Relaxed structures from a DFT study of a Si dangling bond (backed by two Si and one Ge, a model of the Pb1 centre) near the interface of SiO2 on Si0.5Ge0.5(001) strained to Si

They can include metastable forms and reference structures, such as a clean host or a free molecule. Learned potentials proposed many of the starting structures, and made any amorphous part.

A reaction's end (Ge44H7O69Si89, charge +1), relaxed in r2SCAN:
209
Lattice="10.8886 0 0 0 10.8886 0 0.5626 0.159 30.5215" pbc="T T T"
O 2.864 8.152 0.137
O 8.377 2.66 0.254
Si 4.395 4.139 0.63
Si 1.692 7.078 0.586
Si 3.935 9.314 0.625
Si 1.316 1.232 0.705
Si 9.134 9.093 0.748
Si 7.283 1.534 0.764
Si 9.444 3.778 0.839
Si 7.498 7.34 0.759
Si 2.8 5.389 1.868
Ge 5.62 8.224 1.941
Ge 5.718 2.79 2.046
Si 8.309 5.488 1.996
Ge 0.137 8.223 1.961
Si 2.811 10.871 2
Si 8.28 10.813 2.118
Ge 0.11 2.632 2.171
Ge 4.206 6.759 3.302
Ge 4.217 1.38 3.356
Si 1.535 4.078 3.394
Ge 9.712 6.784 3.425
Si 1.489 9.545 3.425
Si 7.018 4.151 3.47
Si 6.879 9.546 3.483
Ge 9.624 1.26 3.552
Si 2.877 8.169 4.737
Si 2.89 2.759 4.785
Si 8.323 2.757 4.849
Ge 0.171 5.39 4.849
Ge 5.556 5.428 4.827
Si 8.307 8.185 4.79
Ge 0.146 10.803 4.924
Ge 5.531 10.891 4.867
Ge 1.551 1.374 6.219
Ge 6.965 1.387 6.241
Si 4.196 4.079 6.232
Ge 1.57 6.81 6.208
Ge 6.975 6.816 6.217
Si 4.155 9.504 6.215
Si 9.664 4.06 6.253
Si 9.613 9.479 6.267
Ge 5.589 2.768 7.649
Si 2.87 5.416 7.636
Si 8.301 5.401 7.615
Ge 0.152 8.165 7.635
Ge 5.579 8.206 7.626
Si 2.84 10.847 7.624
Si 8.29 10.859 7.637
Ge 0.162 2.736 7.658
Ge 4.184 1.354 9.007
Si 1.55 4.074 9.046
Ge 9.652 6.762 9.022
Si 1.511 9.522 9.043
Si 6.95 9.542 9.045
Ge 9.637 1.342 9.057
Si 6.986 4.088 9.056
Ge 4.206 6.803 9.052
Si 2.89 2.739 10.438
Ge 11.036 5.377 10.441
Si 2.858 8.203 10.445
Si 8.303 8.165 10.385
Ge 5.555 10.887 10.438
Si 8.311 2.747 10.465
Ge 5.602 5.411 10.465
Ge 11.024 10.838 10.471
Ge 1.565 1.351 11.846
Ge 1.543 6.77 11.834
Si 9.597 9.475 11.811
Si 4.173 9.571 11.846
Ge 6.92 1.393 11.866
Si 4.221 4.066 11.862
Si 9.671 4.061 11.872
Ge 7.009 6.809 11.856
Ge 10.964 8.109 13.197
Ge 5.594 8.246 13.184
Si 8.224 10.798 13.173
Ge 11.079 2.728 13.257
Si 2.909 5.407 13.251
Si 8.347 5.409 13.269
Si 2.866 10.881 13.314
Ge 5.561 2.782 13.361
Ge 9.622 1.24 14.494
Si 1.461 9.434 14.544
Ge 4.264 6.863 14.605
Si 1.6 4.067 14.659
Si 7.024 4.139 14.718
Ge 9.643 6.77 14.743
Si 6.917 9.529 14.668
Ge 4.175 1.387 14.816
Si 8.358 2.637 15.949
Si 10.947 10.71 15.852
Si 2.801 8.165 15.967
Ge 11.136 5.399 16.091
Ge 5.814 5.704 16.081
Si 8.281 8.227 16.072
Si 3.034 2.979 16.223
Ge 5.604 10.863 16.174
O 1.109 0.849 16.585
Si 10.119 3.561 17.173
Si 4.24 4.609 17.33
Si 7.315 1.123 17.396
Si 1.844 6.577 17.401
Si 3.965 9.593 17.375
Si 9.454 9.742 17.36
Si 0.835 1.964 17.722
O 2.317 2.636 17.723
Ge 6.905 7.198 17.745
O 3.084 5.629 17.914
O 8.421 10.912 17.913
H 3.06 10.549 18.072
H 9.767 3.913 18.601
O 5.076 4.026 18.626
O 6.838 1.983 18.729
O 1.133 7.189 18.734
O 10.024 8.963 18.692
Si 5.328 8.562 18.913
O 11.215 1.201 19.05
H 8.508 3.982 18.977
Si 6.288 3.333 19.38
O 7.678 4.4 19.387
O 9.606 6.442 19.497
Si 10.678 7.693 19.459
Si 8.015 6.159 19.657
O 5.949 9.86 19.728
O 4.795 7.53 20.08
Si 10.954 1.256 20.644
O 5.886 3.149 20.9
O 11.075 8.16 20.949
O 9.363 1.22 21.009
O 0.715 2.637 21.139
O 4.677 0.834 21.248
O 7.679 6.263 21.228
Si 5.66 10.439 21.222
O 0.729 10.8 21.27
O 3.295 3.023 21.506
Si 4.579 7.705 21.686
Si 4.733 2.369 21.757
O 7.061 10.937 21.822
O 1.607 5.002 21.906
Si 10.954 9.461 21.909
O 3.054 7.303 22.023
Si 8.616 0.282 22.122
Si 1.809 3.385 22.061
O 4.944 9.245 22.06
O 9.367 9.736 22.122
O 5.539 6.729 22.535
Si 7.013 6.114 22.724
Si 2.346 6.099 22.845
O 6.98 4.556 23.165
O 5.235 2.523 23.281
O 0.791 9.181 23.308
O 1.546 2.833 23.549
O 8.75 0.981 23.56
O 3.491 5.26 23.622
O 7.784 6.966 23.852
O 1.354 6.711 23.952
Si 6.213 3.497 24.142
H 1.962 3.243 24.316
Si 0.691 8.083 24.491
O 10.05 7.765 24.813
Si 8.107 1.203 25.022
O 7.221 2.561 24.976
O 5.334 4.356 25.187
Si 3.916 5.122 25.17
Si 8.612 7.217 25.23
O 7.202 10.793 25.416
O 2.734 4.205 25.803
O 4.042 6.575 25.846
O 1.412 8.646 25.796
O 9.339 1.426 26.038
O 8.734 5.803 26.021
O 7.951 8.354 26.178
O 5.438 8.831 26.204
Si 6.884 9.551 26.424
H 2.861 10.625 26.418
O 0.779 2.668 26.669
Si 4.557 7.666 26.932
Si 2.175 9.454 26.973
Si 2.052 3.554 27.121
Si 10.176 2.226 27.161
O 9.38 3.605 27.494
Si 8.995 5.185 27.501
O 3.274 8.406 27.586
O 3.16 2.617 27.825
O 5.318 4.166 27.924
O 6.927 10.173 27.923
O 5.442 6.846 28.021
O 1.652 4.763 28.101
O 1.106 9.951 28.081
O 10.218 6.034 28.176
O 5.417 1.463 28.253
O 7.633 5.361 28.346
O 10.365 1.184 28.392
Si 4.601 2.832 28.521
Si 6.047 5.458 28.606
Si 6.176 0.234 29
Si 0.603 5.534 29.056
Si 11.024 10.758 29.094
O 9.908 9.737 29.69
O 1.421 6.727 29.777
H 7.76 7.273 29.85
O 5.105 10.218 29.816
O 7.266 0.907 29.977
O 4.437 3.134 30.106
O 10.912 4.477 30.12
H 2.441 2.272 30.205
O 5.767 5.389 30.208
O 0.942 0.318 30.417

A reaction's end (Ge44H7O69Si89, charge +1), relaxed in r2SCAN:
209
Lattice="10.8886 0 0 0 10.8886 0 0.5626 0.159 30.5215" pbc="T T T"
O 2.837 8.157 0.13
O 8.349 2.665 0.248
Si 4.383 4.127 0.628
Si 1.667 7.079 0.573
Si 3.91 9.319 0.61
Si 1.295 1.24 0.698
Si 7.475 7.346 0.745
Si 9.116 9.097 0.735
Si 7.262 1.534 0.758
Si 9.419 3.782 0.825
Si 2.778 5.388 1.852
Ge 5.596 8.228 1.927
Si 8.283 5.494 1.984
Ge 0.114 8.225 1.953
Si 2.789 10.878 1.991
Ge 5.699 2.786 2.05
Si 8.261 10.815 2.11
Ge 0.082 2.636 2.162
Ge 4.179 6.764 3.287
Ge 4.191 1.384 3.352
Si 1.507 4.085 3.381
Ge 9.684 6.79 3.415
Si 1.464 9.553 3.413
Ge 9.598 1.268 3.545
Si 6.995 4.159 3.461
Si 6.852 9.551 3.469
Si 2.851 8.175 4.726
Si 2.861 2.766 4.776
Si 8.296 2.765 4.843
Ge 0.142 5.396 4.837
Ge 5.529 5.436 4.817
Si 8.278 8.191 4.782
Ge 0.121 10.809 4.915
Ge 5.505 10.895 4.859
Ge 1.52 1.386 6.209
Ge 6.935 1.395 6.229
Si 4.166 4.089 6.219
Si 9.632 4.073 6.245
Ge 1.54 6.818 6.194
Ge 6.944 6.826 6.208
Si 4.127 9.511 6.203
Si 9.582 9.489 6.255
Ge 11.018 2.748 7.648
Ge 5.557 2.778 7.639
Si 2.84 5.428 7.625
Si 8.267 5.412 7.611
Ge 5.548 8.216 7.619
Ge 11.01 8.17 7.622
Si 2.811 10.858 7.612
Si 8.259 10.869 7.628
Ge 4.154 1.364 8.995
Ge 9.6 1.359 9.043
Si 1.514 4.09 9.032
Si 6.945 4.099 9.048
Ge 4.172 6.815 9.042
Ge 9.618 6.776 9.015
Si 1.478 9.532 9.026
Si 6.918 9.553 9.035
Si 2.851 2.752 10.423
Ge 11.005 5.393 10.437
Si 2.824 8.22 10.434
Si 8.269 8.18 10.381
Ge 5.522 10.898 10.432
Si 8.271 2.759 10.457
Ge 5.559 5.424 10.463
Ge 10.988 10.851 10.451
Ge 1.533 1.356 11.826
Ge 1.504 6.797 11.827
Ge 6.975 6.82 11.842
Si 9.564 9.504 11.802
Si 4.138 9.582 11.837
Ge 6.875 1.412 11.861
Si 4.164 4.077 11.853
Si 9.632 4.075 11.856
Ge 11.04 2.731 13.238
Si 2.858 5.432 13.25
Ge 10.934 8.15 13.19
Ge 5.558 8.252 13.172
Si 8.178 10.818 13.172
Ge 5.501 2.796 13.347
Si 8.311 5.418 13.257
Si 2.834 10.898 13.311
Ge 9.618 1.234 14.496
Ge 4.243 6.859 14.597
Si 1.437 9.459 14.553
Si 1.556 4.047 14.65
Si 6.961 4.157 14.687
Ge 9.6 6.805 14.712
Si 6.88 9.533 14.657
Ge 4.134 1.398 14.82
Si 8.27 2.649 15.925
Si 2.798 8.18 15.949
Si 10.914 10.71 15.893
Ge 11.089 5.455 16.078
Ge 5.79 5.716 16.083
Si 8.224 8.221 16.068
Si 2.99 3 16.231
Ge 5.579 10.872 16.161
O 1.025 0.879 16.649
Si 10.069 3.576 16.962
Si 4.239 4.599 17.342
Si 7.278 1.118 17.417
Si 1.852 6.597 17.386
Si 3.97 9.586 17.372
Si 9.405 9.714 17.363
O 2.234 2.699 17.713
Si 0.754 2.029 17.759
Ge 6.934 7.139 17.767
O 3.074 5.636 17.896
O 8.395 10.907 17.899
H 3.054 10.535 18.066
O 5.064 3.989 18.606
O 6.773 1.956 18.715
O 1.117 7.234 18.683
O 9.956 8.918 18.688
Si 5.342 8.525 18.897
O 11.141 1.319 19.101
H 1.292 4.415 19.298
O 7.654 4.38 19.326
Si 6.356 3.38 19.362
O 9.626 6.34 19.399
Si 10.628 7.631 19.425
H 0.591 4.51 19.523
Si 8.047 5.952 19.611
O 5.95 9.817 19.73
O 4.744 7.497 20.029
Si 10.901 1.211 20.697
O 5.88 3.134 20.867
O 11.015 8.065 20.927
O 9.309 1.141 21.034
O 4.681 0.804 21.243
O 7.757 6.243 21.19
Si 5.63 10.389 21.226
O 0.675 10.7 21.188
O 0.679 2.515 21.335
O 3.283 2.976 21.489
Si 4.553 7.645 21.641
Si 4.745 2.353 21.721
Si 10.918 9.376 21.874
O 7.025 10.837 21.881
O 1.574 4.898 22.033
O 3.041 7.2 21.991
O 4.872 9.193 22.024
Si 8.582 0.193 22.147
O 9.339 9.651 22.132
Si 1.832 3.284 22.158
O 5.564 6.691 22.453
Si 7.049 6.094 22.656
Si 2.353 6.034 22.882
O 7.003 4.545 23.136
O 5.24 2.522 23.254
O 0.79 9.116 23.26
O 8.76 0.892 23.58
O 3.535 5.233 23.643
O 1.702 2.711 23.655
O 7.779 6.955 23.817
O 1.4 6.687 24.001
Si 6.233 3.487 24.104
H 2.124 3.165 24.393
Si 0.694 8.059 24.479
O 10.055 7.727 24.802
O 7.245 2.547 24.934
Si 8.106 1.18 25.021
O 5.378 4.332 25.189
Si 3.961 5.095 25.186
Si 8.6 7.203 25.194
O 7.176 10.797 25.442
O 2.779 4.184 25.832
O 1.391 8.677 25.776
O 4.069 6.548 25.863
O 9.335 1.411 26.043
O 8.706 5.795 26.006
O 7.944 8.347 26.145
O 5.428 8.824 26.224
Si 6.878 9.538 26.425
H 2.871 10.623 26.429
O 0.773 2.675 26.671
Si 4.548 7.656 26.943
Si 2.166 9.454 26.962
Si 2.051 3.547 27.13
Si 10.169 2.226 27.154
O 9.366 3.602 27.484
Si 8.974 5.18 27.482
O 3.248 8.387 27.576
O 3.137 2.6 27.857
O 5.29 4.167 27.93
O 6.926 10.148 27.934
O 1.644 4.765 28.101
O 5.425 6.85 28.053
O 1.098 9.953 28.076
O 5.416 1.458 28.238
O 10.199 6.03 28.158
O 7.617 5.352 28.34
O 10.361 1.193 28.396
Si 4.591 2.819 28.522
Si 6.033 5.453 28.609
Si 6.166 0.225 28.988
Si 0.582 5.533 29.04
Si 11.017 10.761 29.084
O 9.897 9.743 29.682
O 1.391 6.731 29.77
H 7.737 7.276 29.837
O 5.08 10.221 29.804
O 7.244 0.898 29.98
O 4.442 3.109 30.113
O 10.89 4.481 30.111
H 2.419 2.292 30.209
O 5.765 5.373 30.215
O 0.934 0.315 30.412

A reaction's end (Ge44H7O69Si89, charge +1), relaxed in r2SCAN:
209
Lattice="10.8886 0 0 0 10.8886 0 0.5626 0.159 30.5215" pbc="T T T"
O 2.865 8.155 0.135
O 8.381 2.665 0.25
Si 4.399 4.144 0.633
Si 1.693 7.081 0.587
Si 3.936 9.317 0.625
Si 1.322 1.236 0.71
Si 9.138 9.1 0.744
Si 7.285 1.541 0.762
Si 9.451 3.779 0.834
Si 7.502 7.346 0.755
Si 2.8 5.392 1.868
Ge 5.622 8.225 1.939
Ge 5.724 2.797 2.049
Si 8.315 5.492 1.99
Ge 0.139 8.229 1.961
Si 2.814 10.874 2.004
Si 8.28 10.818 2.115
Ge 0.108 2.631 2.173
Ge 4.207 6.761 3.303
Ge 4.221 1.385 3.356
Si 1.535 4.08 3.393
Ge 9.714 6.788 3.423
Si 1.491 9.549 3.427
Si 7.025 4.158 3.47
Si 6.88 9.549 3.48
Ge 9.622 1.262 3.555
Si 2.878 8.172 4.738
Si 2.891 2.762 4.785
Ge 0.172 5.393 4.847
Ge 5.558 5.431 4.827
Si 8.308 8.188 4.788
Si 8.324 2.761 4.852
Ge 0.146 10.806 4.926
Ge 5.532 10.894 4.867
Ge 1.551 1.379 6.219
Ge 6.964 1.391 6.242
Si 4.196 4.081 6.232
Ge 1.57 6.813 6.209
Ge 6.976 6.821 6.217
Si 4.156 9.508 6.214
Si 9.666 4.065 6.255
Si 9.612 9.481 6.267
Si 2.87 5.419 7.636
Si 8.301 5.406 7.616
Ge 0.15 8.166 7.635
Ge 5.58 8.211 7.626
Si 2.84 10.851 7.623
Si 8.29 10.862 7.638
Ge 0.163 2.74 7.659
Ge 5.586 2.769 7.651
Ge 4.182 1.356 9.011
Si 1.55 4.078 9.048
Ge 4.206 6.807 9.05
Ge 9.65 6.765 9.027
Si 1.51 9.525 9.04
Si 6.949 9.546 9.048
Ge 9.636 1.346 9.056
Si 6.985 4.091 9.053
Si 2.889 2.743 10.442
Ge 11.034 5.378 10.446
Si 2.856 8.206 10.441
Si 8.302 8.17 10.389
Ge 5.553 10.889 10.442
Si 8.307 2.75 10.462
Ge 5.602 5.415 10.463
Ge 11.023 10.842 10.469
Ge 1.561 1.354 11.847
Ge 1.543 6.776 11.834
Si 9.595 9.485 11.813
Si 4.168 9.569 11.847
Ge 6.916 1.4 11.868
Si 4.224 4.071 11.862
Si 9.664 4.06 11.873
Ge 7.007 6.811 11.857
Si 2.91 5.411 13.248
Ge 10.965 8.12 13.194
Ge 5.585 8.241 13.187
Si 8.22 10.807 13.176
Ge 11.067 2.721 13.258
Si 8.339 5.407 13.271
Si 2.865 10.886 13.314
Ge 5.563 2.791 13.367
Ge 9.604 1.249 14.513
Si 1.458 9.443 14.547
Si 1.598 4.062 14.642
Ge 4.269 6.852 14.617
Si 7.025 4.144 14.735
Ge 9.644 6.774 14.732
Si 6.902 9.538 14.661
Ge 4.174 1.39 14.813
Si 10.94 10.715 15.86
Si 8.362 2.655 15.98
Si 2.812 8.181 15.961
Si 8.271 8.23 16.05
Ge 11.139 5.393 16.067
Ge 5.811 5.696 16.111
Si 3.023 2.981 16.209
Ge 5.614 10.885 16.176
O 1.082 0.872 16.589
Si 10.107 3.598 17.218
Si 4.233 4.582 17.348
Si 9.425 9.743 17.343
Si 7.312 1.147 17.43
Si 1.857 6.572 17.361
Si 3.971 9.613 17.367
Si 0.822 1.988 17.73
O 2.31 2.646 17.714
Ge 6.911 7.222 17.744
O 3.075 5.623 17.907
O 8.409 10.907 17.924
H 3.055 10.56 18.063
O 5.002 3.942 18.634
H 9.713 4.002 18.607
O 6.815 1.981 18.747
O 1.123 7.156 18.723
O 9.951 8.901 18.685
Si 5.324 8.576 18.91
O 11.217 1.201 19.054
H 10.065 5.497 19.077
Si 6.296 3.365 19.393
O 7.519 4.465 19.421
Si 10.713 7.722 19.446
O 9.651 6.307 19.466
Si 7.856 6.031 19.66
O 5.929 9.863 19.749
O 4.781 7.523 20.054
Si 10.933 1.235 20.643
O 5.848 3.103 20.902
O 9.344 1.175 21.003
O 11.025 8.129 20.954
O 0.682 2.609 21.173
O 7.778 6.354 21.245
O 0.711 10.764 21.248
O 4.648 0.792 21.325
Si 5.642 10.415 21.255
O 3.265 2.978 21.539
Si 4.575 7.668 21.665
Si 4.719 2.347 21.776
O 1.591 4.974 21.91
Si 10.938 9.447 21.924
O 7.048 10.898 21.858
O 3.05 7.262 22.004
Si 8.601 0.262 22.136
Si 1.787 3.353 22.086
O 4.942 9.196 22.072
O 9.358 9.715 22.157
O 5.547 6.668 22.473
Si 7.041 6.119 22.707
Si 2.345 6.068 22.843
O 7.027 4.554 23.131
O 5.231 2.543 23.298
O 0.808 9.151 23.298
O 8.756 0.98 23.561
O 1.509 2.832 23.583
O 3.492 5.238 23.621
O 1.356 6.688 23.95
O 7.744 6.979 23.873
Si 6.239 3.516 24.121
H 1.966 3.221 24.337
Si 0.69 8.057 24.488
O 10.042 7.749 24.78
Si 8.113 1.214 25.022
O 7.24 2.578 24.966
O 5.383 4.405 25.166
Si 3.941 5.123 25.165
Si 8.604 7.224 25.232
O 7.202 10.81 25.422
O 2.783 4.187 25.814
O 4.04 6.584 25.83
O 1.397 8.619 25.801
O 9.347 1.431 26.037
O 8.733 5.814 26.028
O 7.97 8.375 26.181
O 5.451 8.832 26.197
Si 6.89 9.562 26.424
H 2.844 10.612 26.378
O 0.787 2.682 26.66
Si 4.561 7.67 26.92
Si 2.17 9.447 26.959
Si 2.062 3.56 27.123
Si 10.185 2.235 27.157
O 9.387 3.612 27.491
Si 8.992 5.189 27.505
O 3.279 8.414 27.574
O 3.145 2.617 27.855
O 5.304 4.167 27.92
O 6.926 10.177 27.926
O 5.441 6.845 28.009
O 1.649 4.785 28.079
O 1.108 9.954 28.07
O 5.413 1.464 28.248
O 10.208 6.04 28.189
O 7.625 5.352 28.345
O 10.379 1.193 28.388
Si 4.598 2.83 28.528
Si 6.04 5.457 28.6
Si 6.175 0.239 29
Si 0.605 5.537 29.054
Si 11.034 10.765 29.088
O 9.916 9.749 29.688
O 1.421 6.729 29.778
H 7.76 7.277 29.846
O 5.105 10.223 29.818
O 7.263 0.916 29.976
O 4.452 3.129 30.114
O 10.928 4.468 30.114
H 2.452 2.288 30.224
O 5.76 5.395 30.203
O 0.962 0.321 30.405

A reaction's end (Ge44H7O69Si89, charge +1), relaxed in r2SCAN:
209
Lattice="10.8886 0 0 0 10.8886 0 0.5626 0.159 30.5215" pbc="T T T"
O 2.858 8.147 0.103
O 8.37 2.657 0.217
Si 1.687 7.07 0.544
Si 4.391 4.125 0.59
Si 3.931 9.309 0.583
Si 1.313 1.223 0.661
Si 7.279 1.527 0.721
Si 7.493 7.336 0.717
Si 9.132 9.089 0.703
Si 9.441 3.773 0.795
Si 2.796 5.381 1.829
Ge 0.132 8.217 1.922
Ge 5.615 8.218 1.901
Ge 5.713 2.781 2.01
Si 8.304 5.484 1.955
Si 2.808 10.868 1.962
Ge 0.103 2.623 2.13
Si 8.277 10.807 2.078
Ge 4.211 1.377 3.32
Ge 4.199 6.755 3.262
Si 1.525 4.073 3.353
Si 7.012 4.148 3.427
Ge 9.704 6.782 3.386
Si 1.483 9.543 3.384
Si 6.872 9.543 3.442
Ge 9.616 1.258 3.513
Si 2.881 2.757 4.749
Si 2.87 8.167 4.701
Si 8.315 2.756 4.813
Ge 0.162 5.387 4.81
Ge 5.55 5.426 4.789
Si 8.3 8.183 4.755
Ge 5.525 10.888 4.83
Ge 0.14 10.8 4.886
Ge 1.54 1.376 6.181
Ge 6.956 1.386 6.203
Si 4.188 4.08 6.193
Si 9.652 4.063 6.217
Ge 1.561 6.808 6.169
Ge 6.965 6.816 6.181
Si 4.148 9.503 6.176
Si 9.605 9.48 6.229
Ge 0.151 2.74 7.623
Ge 5.58 2.769 7.615
Si 2.864 5.419 7.601
Si 8.289 5.402 7.586
Ge 0.143 8.162 7.599
Ge 5.57 8.207 7.594
Si 2.832 10.849 7.587
Si 8.282 10.861 7.604
Ge 4.175 1.355 8.97
Ge 9.623 1.35 9.02
Si 1.538 4.08 9.009
Si 6.969 4.09 9.025
Ge 4.197 6.806 9.019
Ge 9.641 6.766 8.99
Si 1.503 9.523 9.003
Si 6.942 9.543 9.011
Si 2.877 2.744 10.404
Si 8.296 2.751 10.437
Ge 5.584 5.416 10.443
Ge 11.03 5.386 10.414
Si 2.849 8.211 10.414
Si 8.294 8.169 10.358
Ge 11.014 10.844 10.43
Ge 5.543 10.889 10.406
Ge 1.56 1.347 11.807
Ge 6.895 1.404 11.835
Si 4.191 4.069 11.835
Si 9.66 4.067 11.836
Ge 1.531 6.787 11.807
Ge 7.002 6.81 11.824
Si 9.592 9.492 11.777
Si 4.166 9.573 11.817
Si 8.198 10.807 13.139
Ge 11.067 2.725 13.224
Si 2.882 5.419 13.237
Si 8.342 5.411 13.24
Ge 10.964 8.143 13.171
Ge 5.583 8.241 13.156
Ge 5.531 2.79 13.331
Si 2.865 10.892 13.293
Ge 9.634 1.221 14.456
Si 1.473 9.448 14.534
Si 1.585 4.035 14.643
Ge 4.27 6.846 14.582
Si 6.912 9.524 14.634
Si 6.999 4.146 14.673
Ge 9.637 6.795 14.696
Ge 4.161 1.396 14.806
Si 8.326 2.646 15.909
Si 2.826 8.168 15.939
Si 10.945 10.716 15.853
Si 8.266 8.22 16.046
Ge 11.121 5.446 16.074
Ge 5.822 5.704 16.069
Ge 5.618 10.871 16.135
Si 3.015 2.99 16.233
O 1.042 0.932 16.56
Si 10.082 3.599 17.009
Si 4.274 4.587 17.339
Si 4.008 9.585 17.342
Si 9.454 9.716 17.34
Si 7.322 1.115 17.39
Si 1.887 6.583 17.385
Si 0.77 2.022 17.731
O 2.248 2.696 17.715
Ge 6.977 7.134 17.744
O 3.11 5.623 17.891
O 8.432 10.898 17.877
H 3.089 10.534 18.034
O 5.112 3.987 18.599
O 6.82 1.953 18.69
O 1.161 7.204 18.695
O 10.014 8.914 18.656
Si 5.386 8.531 18.864
O 11.158 1.215 19.022
Si 6.411 3.377 19.341
O 7.707 4.379 19.302
O 9.666 6.351 19.411
Si 10.674 7.637 19.421
Si 8.089 5.951 19.599
O 5.997 9.829 19.686
O 4.788 7.514 20.005
Si 10.948 1.232 20.629
O 5.951 3.123 20.851
O 11.061 8.109 20.913
O 9.366 1.198 21.011
O 0.753 2.59 21.122
O 4.706 0.812 21.191
O 7.774 6.235 21.174
Si 5.679 10.414 21.177
O 0.725 10.753 21.2
O 3.343 3.011 21.413
Si 4.6 7.675 21.616
Si 4.785 2.359 21.676
O 7.069 10.897 21.815
O 1.641 4.959 21.875
Si 10.955 9.42 21.86
Si 1.87 3.342 22.012
O 3.079 7.268 21.969
O 4.949 9.216 21.997
Si 8.622 0.246 22.107
O 9.374 9.7 22.095
O 5.582 6.697 22.431
Si 7.062 6.089 22.637
Si 2.376 6.07 22.799
O 6.997 4.543 23.12
O 5.245 2.512 23.221
H 10.19 4.824 23.24
O 0.803 9.149 23.258
H 9.651 4.334 23.384
O 8.772 0.934 23.549
O 1.659 2.769 23.502
O 3.526 5.249 23.586
O 7.785 6.951 23.8
O 1.377 6.684 23.902
Si 6.223 3.483 24.081
H 2.062 3.199 24.264
Si 0.702 8.05 24.438
O 10.065 7.724 24.769
O 7.235 2.549 24.921
Si 8.106 1.188 24.992
Si 3.942 5.101 25.132
O 5.353 4.327 25.151
Si 8.613 7.2 25.172
O 7.188 10.791 25.395
O 2.753 4.189 25.766
O 4.058 6.549 25.821
O 1.417 8.616 25.751
O 9.329 1.411 26.023
O 8.719 5.796 25.99
O 7.962 8.349 26.12
O 5.443 8.813 26.175
Si 6.889 9.535 26.384
H 2.859 10.603 26.367
O 0.779 2.661 26.625
Si 4.561 7.65 26.899
Si 2.175 9.431 26.922
Si 10.178 2.22 27.126
Si 2.054 3.545 27.075
O 9.387 3.601 27.464
Si 8.99 5.178 27.463
O 3.274 8.39 27.549
O 3.152 2.607 27.797
O 5.314 4.157 27.893
O 6.93 10.15 27.891
O 5.443 6.839 28.001
O 1.104 9.935 28.032
O 1.648 4.757 28.054
O 10.211 6.03 28.143
O 5.417 1.452 28.213
O 7.633 5.344 28.322
O 10.381 1.185 28.364
Si 4.599 2.819 28.482
Si 6.048 5.447 28.572
Si 6.177 0.221 28.955
Si 0.601 5.525 29.01
Si 11.033 10.747 29.047
O 9.911 9.733 29.65
O 1.42 6.716 29.738
H 7.751 7.268 29.809
O 5.103 10.212 29.779
O 7.263 0.896 29.94
O 4.438 3.116 30.071
O 10.916 4.469 30.082
H 2.433 2.273 30.167
O 5.767 5.376 30.178
O 0.957 0.294 30.374
